Relaxed structures from a DFT study of an O vacancy in amorphous In-Ga oxide (In:Ga = 1:5)

They can include metastable forms and reference structures, such as a clean host or a free molecule. Learned potentials proposed many of the starting structures, and made any amorphous part.

A periodic cell (Ga60In12O107), relaxed in r2SCAN:
179
Lattice="12.9709 0 0 0 12.9709 0 0 0 12.9709" pbc="T T T"
O 5.844 1.746 0.031
O 8.418 0.227 0.054
O 7.662 8.204 0.134
O 5.871 10.936 0.084
O 9.247 10.611 0.179
Ga 6.554 12.81 0.155
Ga 3.985 1.239 0.368
Ga 0.197 3.121 0.353
O 6.255 5.259 0.374
O 12.73 6.38 0.379
O 2.428 7.599 0.38
Ga 11.555 7.867 0.409
O 12.742 9.349 0.361
O 0.07 11.857 0.507
Ga 9.069 1.924 0.565
Ga 4.668 6.23 0.577
O 10.175 5.528 0.668
O 2.87 12.849 0.708
Ga 1.135 0.358 0.764
O 1.602 4.294 0.814
O 7.998 3.349 1.025
In 5.927 3.402 1.477
O 11.9 3.714 1.556
Ga 4.996 10.988 1.705
O 0.415 1.68 1.826
O 5.467 12.792 1.791
O 3.872 2.364 1.88
Ga 11.874 5.559 1.937
Ga 0.012 10.505 1.911
Ga 9.549 10.714 1.959
O 4.303 4.975 2.146
O 5.016 7.449 2.069
O 9.893 1.788 2.225
Ga 2.778 3.838 2.204
In 8.904 4.842 2.176
In 7.028 8.308 2.204
O 11.269 7.512 2.292
In 2.711 8.266 2.332
O 3.459 10.229 2.422
Ga 11.74 2.132 2.601
O 11.267 10.719 2.626
O 8.285 6.75 2.809
O 6.281 10.196 2.81
O 0.857 9.09 2.896
O 8.919 9.266 2.904
O 0.976 11.768 3.031
O 8.727 12.042 3.017
O 0.356 6.079 3.094
O 6.276 2.402 3.265
O 11.47 0.415 3.486
In 4.893 0.925 3.507
O 10.6 5.238 3.498
Ga 4.751 6.348 3.628
Ga 9.814 7.702 3.592
Ga 9.636 0.574 3.722
Ga 12.732 7.789 3.681
O 2.988 6.878 3.82
Ga 2.533 11.119 3.786
O 7.738 4.52 3.949
Ga 7.284 11.241 3.938
O 2.129 3.957 3.967
Ga 0.106 12.947 4.175
O 12.103 2.84 4.307
O 3.569 12.511 4.335
Ga 1.567 5.764 4.546
O 6.218 7.474 4.54
O 1.336 1.23 4.58
Ga 7.268 2.942 4.686
O 11.296 8.511 4.653
In 10.883 10.591 4.669
O 6.354 12.664 4.692
O 8.741 1.766 4.834
Ga 7.532 6.149 4.813
Ga 11.304 4.356 4.913
O 5.009 5.17 5.039
O 3.948 2.079 5.072
Ga 0.844 2.935 5.124
O 9.075 7.151 5.29
O 0.707 7.275 5.3
O 7.812 10.274 5.41
O 2.19 10.364 5.447
Ga 3.82 3.825 5.514
O 12.403 11.826 5.524
O 9.711 12.463 5.623
Ga 2.871 0.679 5.705
O 0.027 4.75 5.681
O 2.57 5.195 6.178
O 6.723 2.24 6.349
In 6.667 8.784 6.325
Ga 8.149 0.92 6.396
Ga 5.743 12.152 6.369
O 10.322 4.192 6.513
O 5.221 10.37 6.462
O 7.696 5.423 6.557
Ga 1.414 8.277 6.635
O 10.289 10.024 6.558
O 3.248 8.194 6.682
Ga 9.504 5.984 6.781
O 0.009 9.446 6.848
Ga 3.493 10.027 6.788
Ga 0.841 11.148 6.829
O 1.678 12.799 6.792
O 1.59 2.624 6.865
In 4.202 6.337 6.948
O 11.268 6.729 6.931
Ga 11.337 8.578 6.947
Ga 11.131 12.654 6.902
O 4.296 0.07 7.036
Ga 8.714 10.982 6.987
O 11.704 1.469 7.058
Ga 12.838 5.818 7.219
O 7.37 12.429 7.259
O 4.418 3.817 7.369
O 5.861 7.368 7.605
Ga 10.504 2.721 7.656
O 9.044 1.543 7.902
Ga 5.874 2.836 7.907
O 0.933 7.129 8.046
O 7.84 9.675 8.028
In 0.617 1.068 8.081
O 2.21 10.365 8.07
O 12.55 12.016 8.076
In 2.315 4.093 8.182
O 9.907 11.95 8.276
O 9.092 6.57 8.527
O 0.074 4.648 8.63
In 7.094 6.009 8.558
O 7.146 3.904 8.798
Ga 3.971 0.204 8.867
O 3.35 5.844 8.853
O 11.148 8.733 8.888
O 5.227 1.586 9.168
In 11.598 10.727 9.349
Ga 8.93 0.248 9.413
O 2.322 0.815 9.39
O 10.347 3.166 9.468
Ga 2.059 6.937 9.521
O 4.081 11.502 9.659
Ga 10.119 7.451 9.759
Ga 7.866 9.975 9.813
O 12.9 1.838 9.884
Ga 8.508 3.212 9.86
Ga 2.471 10.415 9.959
O 2.283 3.62 10.2
O 2.697 8.477 10.231
O 7.787 1.589 10.343
Ga 12.61 5.188 10.348
O 8.346 11.655 10.425
O 0.67 10.663 10.467
O 6.709 6.504 10.61
O 6.241 9.628 10.633
O 10.328 0.44 10.696
O 10.974 6.07 10.704
O 8.936 8.634 10.704
Ga 1.71 1.9 10.769
Ga 11.315 2.069 10.803
Ga 5.966 1.702 10.927
O 1.082 6.205 10.937
O 5.59 3.658 11.056
O 8.569 4.46 11.239
Ga 3.746 3.896 11.317
O 11.073 10.905 11.335
Ga 5.069 11.068 11.278
O 5.719 12.848 11.409
Ga 6.834 4.957 11.632
Ga 6.542 8.075 11.624
O 12.228 3.93 11.666
O 3.421 2.105 11.813
O 3.378 10.339 11.801
Ga 9.556 12.006 11.846
Ga 3.32 8.525 11.976
Ga 10.344 4.604 12.075
Ga 12.773 10.704 12.067
O 0.738 1.617 12.33
O 10.256 2.628 12.303
O 3.452 5.399 12.329
O 4.914 7.747 12.392
Ga 9.4 8.74 12.575
Ga 1.534 5.991 12.786

A periodic cell (Ga60In12O107), relaxed in HSE06:
179
Lattice="12.9709 0 0 0 12.9709 0 0 0 12.9709" pbc="T T T"
O 8.402 0.237 0.049
O 5.83 1.75 0.031
O 7.651 8.214 0.123
O 5.853 10.96 0.086
O 9.261 10.621 0.19
Ga 6.539 12.824 0.158
Ga 3.972 1.261 0.363
Ga 0.2 3.116 0.358
O 6.245 5.222 0.352
O 12.73 6.374 0.373
O 2.434 7.598 0.381
Ga 11.549 7.855 0.404
O 12.714 9.352 0.369
O 0.094 11.845 0.519
Ga 9.077 1.921 0.576
Ga 4.677 6.214 0.578
Ga 1.135 0.361 0.749
O 10.171 5.506 0.668
O 2.87 12.867 0.699
O 1.601 4.292 0.815
O 8.008 3.332 1.08
In 5.933 3.389 1.477
O 11.902 3.7 1.551
Ga 5.007 10.992 1.717
O 0.408 1.666 1.816
O 5.473 12.794 1.808
O 3.873 2.374 1.876
Ga 11.872 5.545 1.929
Ga 0.004 10.504 1.921
Ga 9.556 10.711 1.972
O 4.313 4.975 2.144
O 5.045 7.434 2.063
O 9.919 1.735 2.213
Ga 2.787 3.849 2.201
In 8.905 4.851 2.185
In 7.038 8.303 2.188
O 11.262 7.484 2.273
In 2.712 8.274 2.321
O 3.474 10.224 2.442
Ga 11.748 2.124 2.609
O 11.268 10.738 2.65
O 8.277 6.745 2.804
O 6.294 10.184 2.799
O 0.859 9.077 2.871
O 8.918 9.248 2.872
O 8.721 12.03 3.02
O 0.35 6.069 3.088
O 0.971 11.748 3.058
O 6.245 2.42 3.28
O 11.482 0.43 3.529
In 4.891 0.925 3.513
O 10.606 5.205 3.479
Ga 4.759 6.355 3.626
Ga 9.82 7.706 3.575
Ga 9.646 0.543 3.724
Ga 12.734 7.778 3.656
O 2.994 6.88 3.789
Ga 2.539 11.117 3.794
Ga 7.283 11.229 3.939
O 2.13 3.963 3.96
O 7.756 4.514 3.967
Ga 0.117 12.943 4.189
O 12.123 2.852 4.305
O 3.559 12.523 4.327
Ga 1.574 5.769 4.533
O 1.336 1.232 4.598
O 6.229 7.466 4.56
O 11.303 8.509 4.6
Ga 7.277 2.932 4.677
In 10.947 10.565 4.7
O 6.33 12.639 4.686
O 8.721 1.722 4.823
Ga 7.548 6.149 4.818
Ga 11.316 4.361 4.907
O 4.997 5.182 5.041
O 3.939 2.082 5.08
Ga 0.857 2.945 5.121
O 9.114 7.112 5.26
O 0.722 7.285 5.268
O 7.792 10.259 5.411
Ga 3.827 3.831 5.517
O 2.197 10.374 5.46
O 12.42 11.828 5.544
O 9.732 12.421 5.622
Ga 2.873 0.674 5.705
O 0.027 4.769 5.679
O 2.573 5.197 6.167
In 6.643 8.789 6.335
Ga 8.134 0.925 6.402
O 6.733 2.258 6.353
Ga 5.741 12.139 6.369
O 10.342 4.204 6.514
O 5.211 10.364 6.482
O 7.721 5.449 6.569
Ga 1.409 8.274 6.609
O 10.282 9.98 6.554
O 3.24 8.194 6.677
Ga 9.523 6.004 6.78
O 0.016 9.451 6.836
Ga 3.485 10.022 6.8
O 1.68 12.812 6.806
O 1.566 2.646 6.874
In 4.19 6.342 6.947
Ga 0.852 11.156 6.853
Ga 11.133 12.653 6.905
O 4.296 0.056 7.036
O 11.28 6.756 6.958
Ga 11.356 8.595 7.043
Ga 8.724 10.972 6.967
O 11.699 1.464 7.07
Ga 12.835 5.818 7.221
O 7.375 12.422 7.235
O 4.415 3.822 7.369
Ga 10.501 2.723 7.648
O 5.859 7.35 7.594
O 9.053 1.533 7.89
Ga 5.872 2.849 7.908
O 0.927 7.14 8.029
O 7.83 9.689 8.025
In 0.614 1.08 8.078
O 2.214 10.371 8.082
O 12.55 12.017 8.085
In 2.314 4.099 8.175
O 9.913 11.942 8.271
In 7.115 6.023 8.549
O 9.1 6.61 8.522
O 0.079 4.672 8.641
O 7.144 3.919 8.796
O 3.324 5.854 8.833
Ga 3.958 0.208 8.861
O 11.166 8.766 8.947
O 5.222 1.586 9.155
Ga 8.936 0.246 9.406
O 2.316 0.832 9.381
In 11.597 10.771 9.383
O 10.333 3.161 9.457
Ga 2.037 6.941 9.511
O 4.06 11.519 9.679
Ga 10.116 7.466 9.779
Ga 7.858 9.983 9.808
O 12.892 1.833 9.883
Ga 8.499 3.211 9.855
Ga 2.465 10.413 9.974
O 2.294 3.618 10.182
O 2.678 8.471 10.235
O 7.777 1.588 10.313
Ga 12.6 5.195 10.357
O 8.354 11.658 10.416
O 0.669 10.671 10.488
O 6.72 6.504 10.599
O 6.241 9.637 10.64
O 10.315 0.449 10.693
O 10.964 6.074 10.703
O 8.929 8.65 10.704
Ga 1.703 1.91 10.76
Ga 11.305 2.074 10.794
Ga 5.964 1.697 10.909
O 1.08 6.2 10.936
O 5.58 3.649 11.039
O 8.556 4.445 11.242
Ga 3.74 3.896 11.312
Ga 5.062 11.076 11.282
O 11.08 10.947 11.352
O 5.716 12.857 11.409
Ga 6.82 4.95 11.608
Ga 6.537 8.074 11.614
O 12.211 3.927 11.658
O 3.405 2.119 11.813
O 3.385 10.317 11.796
Ga 9.539 12.017 11.852
Ga 3.324 8.507 11.967
Ga 10.335 4.592 12.077
Ga 12.769 10.702 12.083
O 0.739 1.624 12.324
O 10.243 2.625 12.296
O 3.449 5.389 12.336
O 4.913 7.721 12.376
Ga 9.388 8.754 12.576
Ga 1.535 5.991 12.787

A periodic cell (Ga60In12O107), relaxed in r2SCAN:
179
Lattice="12.9709 0 0 0 12.9709 0 0 0 12.9709" pbc="T T T"
O 8.392 0.269 0.01
O 5.833 1.754 0.028
O 7.486 8.262 0.139
O 5.815 10.974 0.078
Ga 6.534 12.83 0.159
Ga 3.984 1.261 0.34
Ga 0.24 3.038 0.337
O 6.243 5.248 0.349
O 12.799 9.334 0.336
O 9.193 10.699 0.267
O 12.833 6.238 0.384
O 2.442 7.544 0.375
Ga 11.842 7.77 0.356
Ga 4.676 6.242 0.542
Ga 9.088 1.928 0.559
O 0.149 11.82 0.56
O 10.224 5.439 0.685
O 2.958 12.82 0.746
Ga 1.212 0.312 0.803
O 1.652 4.211 0.796
O 7.975 3.31 1.027
In 5.905 3.405 1.464
O 11.947 3.636 1.539
Ga 4.988 11.027 1.722
O 0.445 1.625 1.832
O 3.874 2.344 1.879
Ga 11.905 5.462 1.919
Ga 0.044 10.479 1.932
O 5.561 12.798 1.85
O 4.312 4.962 2.142
O 4.984 7.435 2.063
Ga 9.628 10.714 2.07
O 9.921 1.742 2.198
Ga 2.789 3.813 2.219
In 8.921 4.743 2.169
O 11.287 7.53 2.185
In 6.963 8.315 2.228
In 2.791 8.238 2.32
O 3.479 10.227 2.444
Ga 11.765 2.088 2.614
O 8.216 6.662 2.686
O 8.924 9.161 2.744
O 11.333 10.691 2.685
O 0.931 9.034 2.817
O 6.264 10.209 2.822
O 8.702 12.048 2.997
O 0.325 6.086 3.108
O 0.989 11.723 3.085
O 6.233 2.483 3.292
Ga 9.767 7.571 3.306
O 10.626 5.214 3.424
In 4.908 0.94 3.524
O 11.468 0.438 3.557
Ga 4.767 6.298 3.629
Ga 9.638 0.524 3.742
Ga 12.742 7.81 3.672
O 3.009 6.848 3.829
Ga 2.556 11.092 3.819
Ga 7.265 11.279 3.927
O 2.112 3.954 3.962
O 7.863 4.518 4.038
Ga 0.073 12.866 4.217
O 12.105 2.882 4.294
O 3.58 12.503 4.339
Ga 1.567 5.762 4.549
O 6.298 7.47 4.494
O 1.293 1.192 4.583
Ga 7.287 2.943 4.691
O 6.367 12.698 4.728
O 8.747 1.771 4.798
Ga 7.682 6.208 4.768
In 11.494 9.855 4.778
Ga 11.299 4.395 4.903
O 3.917 2.082 5.065
Ga 0.837 2.918 5.097
O 5.042 5.158 5.059
O 9.345 7.12 5.083
O 0.723 7.288 5.296
O 7.78 10.25 5.352
Ga 3.835 3.826 5.528
O 2.159 10.331 5.475
O 12.349 11.727 5.54
Ga 2.85 0.67 5.69
O 0.021 4.793 5.675
O 9.574 12.513 5.716
O 2.582 5.197 6.181
O 6.741 2.256 6.348
In 6.612 8.806 6.312
Ga 8.17 0.879 6.366
Ga 5.747 12.171 6.404
O 10.363 4.281 6.538
O 10.296 9.823 6.515
O 5.187 10.393 6.466
O 7.84 5.723 6.584
Ga 1.411 8.287 6.637
O 3.248 8.191 6.721
O 1.58 2.629 6.834
Ga 3.472 10.029 6.819
Ga 11.107 12.623 6.825
O 1.653 12.79 6.778
Ga 9.63 6.142 6.852
O 12.926 9.434 6.85
Ga 8.767 10.954 6.851
Ga 0.819 11.153 6.895
O 4.269 0.071 7.026
O 11.671 1.46 7.006
In 4.213 6.325 6.991
O 11.346 6.877 7.007
Ga 12.855 5.834 7.222
O 7.354 12.431 7.308
O 4.425 3.826 7.379
Ga 11.338 8.659 7.494
Ga 10.488 2.735 7.613
O 5.854 7.389 7.624
O 9.024 1.57 7.879
Ga 5.911 2.873 7.903
O 7.808 9.717 7.943
In 0.583 1.095 8.034
O 0.91 7.168 8.068
O 2.169 10.353 8.092
O 12.525 12.048 8.077
In 2.315 4.076 8.176
O 9.904 11.91 8.241
O 0.12 4.63 8.601
In 7.218 6.138 8.591
O 7.192 3.988 8.734
O 9.22 6.748 8.656
Ga 3.956 0.248 8.845
O 3.325 5.84 8.871
O 5.237 1.606 9.14
Ga 8.873 0.259 9.338
O 2.312 0.887 9.313
O 11.139 8.89 9.29
O 10.351 3.172 9.433
Ga 2.04 6.942 9.53
In 11.493 11.018 9.509
Ga 7.696 10.078 9.703
O 3.989 11.57 9.691
Ga 8.509 3.244 9.825
O 12.889 1.796 9.874
Ga 2.409 10.453 9.986
O 2.254 3.617 10.205
Ga 10.133 7.511 10.173
O 2.611 8.504 10.25
O 7.778 1.62 10.302
Ga 12.665 5.073 10.35
O 8.323 11.684 10.398
O 0.625 10.793 10.487
O 10.314 0.432 10.597
O 6.65 6.508 10.595
O 6.082 9.703 10.562
Ga 1.696 1.877 10.747
O 10.996 5.859 10.671
O 8.565 8.709 10.671
Ga 11.295 2.069 10.757
Ga 5.968 1.705 10.901
O 1.085 6.169 10.939
O 5.596 3.651 11.01
O 8.548 4.474 11.226
Ga 3.756 3.866 11.268
Ga 4.982 11.117 11.293
O 5.72 12.865 11.395
Ga 6.48 8.128 11.52
O 11.049 11.041 11.498
Ga 6.815 4.962 11.604
O 12.305 3.807 11.667
O 3.448 2.072 11.756
O 3.302 10.356 11.82
Ga 9.494 12.095 11.858
Ga 10.358 4.59 12.045
Ga 3.272 8.537 11.978
O 10.512 8.031 12.117
Ga 12.78 10.73 12.104
O 10.226 2.622 12.249
O 0.815 1.526 12.336
O 3.484 5.354 12.308
O 4.874 7.751 12.341
Ga 9.033 9.021 12.487
Ga 1.626 5.894 12.758

A periodic cell (Ga60In12O107), relaxed in HSE06:
179
Lattice="12.9709 0 0 0 12.9709 0 0 0 12.9709" pbc="T T T"
O 8.383 0.273 0.009
O 5.824 1.762 0.03
O 7.482 8.277 0.13
O 5.805 10.999 0.079
Ga 6.523 12.846 0.159
Ga 3.975 1.281 0.339
Ga 0.24 3.042 0.343
O 6.235 5.215 0.333
O 12.759 9.34 0.342
O 9.217 10.699 0.259
O 12.833 6.248 0.397
O 2.452 7.547 0.376
Ga 11.825 7.766 0.366
Ga 4.683 6.226 0.544
Ga 9.096 1.925 0.563
O 0.172 11.807 0.558
O 10.225 5.428 0.692
O 2.952 12.841 0.736
Ga 1.207 0.317 0.782
O 1.647 4.218 0.805
O 7.988 3.292 1.086
In 5.914 3.393 1.468
O 11.952 3.632 1.546
Ga 4.999 11.034 1.729
O 0.434 1.613 1.819
O 3.875 2.357 1.875
Ga 11.905 5.456 1.926
Ga 0.036 10.479 1.935
O 5.558 12.805 1.857
O 4.322 4.964 2.142
O 5 7.428 2.057
Ga 9.628 10.709 2.066
O 9.954 1.689 2.176
Ga 2.798 3.825 2.218
In 8.922 4.756 2.177
O 11.279 7.525 2.195
In 6.967 8.311 2.217
In 2.797 8.247 2.311
O 3.495 10.225 2.46
Ga 11.777 2.084 2.623
O 8.211 6.664 2.68
O 8.923 9.154 2.728
O 11.328 10.706 2.688
O 0.936 9.029 2.789
O 6.28 10.203 2.807
O 8.708 12.031 3.009
O 0.31 6.087 3.121
O 0.978 11.707 3.106
O 6.206 2.496 3.307
Ga 9.758 7.572 3.301
O 10.626 5.193 3.422
In 4.905 0.941 3.53
O 11.474 0.459 3.606
Ga 4.767 6.302 3.624
Ga 9.644 0.512 3.73
Ga 12.753 7.82 3.666
O 3.008 6.851 3.801
Ga 2.557 11.095 3.82
Ga 7.265 11.268 3.93
O 2.112 3.963 3.957
O 7.859 4.518 4.041
Ga 0.078 12.861 4.234
O 12.128 2.896 4.294
O 3.569 12.516 4.328
Ga 1.568 5.77 4.547
O 6.307 7.467 4.503
O 1.293 1.19 4.595
Ga 7.292 2.937 4.685
O 6.344 12.674 4.719
O 8.728 1.741 4.778
Ga 7.685 6.206 4.775
In 11.508 9.865 4.779
Ga 11.316 4.4 4.903
O 3.908 2.086 5.072
Ga 0.855 2.922 5.093
O 5.028 5.175 5.06
O 9.355 7.104 5.07
O 0.74 7.306 5.279
O 7.771 10.242 5.357
Ga 3.845 3.831 5.534
O 2.167 10.344 5.48
O 12.353 11.724 5.556
Ga 2.85 0.664 5.689
O 0.024 4.812 5.68
O 9.576 12.506 5.733
O 2.588 5.197 6.175
In 6.604 8.81 6.317
Ga 8.176 0.873 6.365
O 6.757 2.264 6.35
Ga 5.746 12.161 6.402
O 10.379 4.277 6.538
O 10.303 9.822 6.506
O 5.184 10.384 6.475
O 7.857 5.725 6.587
Ga 1.406 8.282 6.639
O 3.239 8.192 6.721
O 1.559 2.646 6.843
Ga 3.468 10.026 6.818
Ga 8.772 10.952 6.846
Ga 11.11 12.617 6.837
O 1.647 12.8 6.784
Ga 9.639 6.137 6.852
O 12.938 9.437 6.871
Ga 0.828 11.157 6.91
O 4.266 0.053 7.026
O 11.669 1.45 7.026
In 4.201 6.333 6.99
O 11.346 6.879 7.01
Ga 12.847 5.828 7.233
O 7.353 12.427 7.29
O 4.426 3.828 7.378
Ga 11.342 8.661 7.485
Ga 10.489 2.731 7.614
O 5.862 7.367 7.601
O 9.032 1.56 7.873
Ga 5.913 2.877 7.9
O 7.803 9.725 7.941
In 0.581 1.1 8.038
O 0.906 7.162 8.063
O 2.183 10.361 8.098
O 12.53 12.044 8.088
In 2.317 4.081 8.168
O 9.915 11.902 8.251
O 0.121 4.646 8.617
In 7.227 6.139 8.581
O 7.189 3.995 8.734
O 9.222 6.745 8.656
Ga 3.945 0.247 8.841
O 3.308 5.845 8.854
O 5.231 1.604 9.126
Ga 8.885 0.261 9.337
O 2.306 0.892 9.313
O 11.139 8.887 9.28
O 10.339 3.168 9.428
Ga 2.026 6.936 9.53
In 11.508 10.999 9.503
Ga 7.699 10.083 9.701
O 3.978 11.58 9.705
Ga 8.503 3.245 9.826
O 12.883 1.798 9.874
Ga 2.412 10.443 9.993
O 2.268 3.614 10.185
Ga 10.131 7.513 10.169
O 7.768 1.622 10.28
O 2.608 8.49 10.251
Ga 12.656 5.077 10.362
O 8.325 11.689 10.392
O 0.628 10.767 10.498
O 10.295 0.455 10.61
O 6.665 6.51 10.585
O 6.092 9.709 10.571
Ga 1.691 1.887 10.739
O 10.987 5.859 10.678
O 8.573 8.718 10.665
Ga 11.289 2.078 10.755
Ga 5.965 1.704 10.882
O 1.084 6.162 10.945
O 5.585 3.647 10.995
O 8.534 4.461 11.234
Ga 3.75 3.868 11.268
Ga 4.982 11.124 11.295
O 5.711 12.878 11.398
Ga 6.479 8.126 11.514
O 11.059 11.074 11.48
Ga 6.801 4.958 11.584
O 12.298 3.809 11.67
O 3.433 2.087 11.761
O 3.317 10.334 11.812
Ga 9.488 12.104 11.851
Ga 10.348 4.59 12.049
Ga 3.283 8.52 11.969
O 10.502 8.027 12.121
Ga 12.77 10.727 12.106
O 10.219 2.632 12.249
O 0.814 1.541 12.33
O 3.478 5.347 12.318
O 4.878 7.724 12.329
Ga 9.03 9.027 12.478
Ga 1.623 5.9 12.767
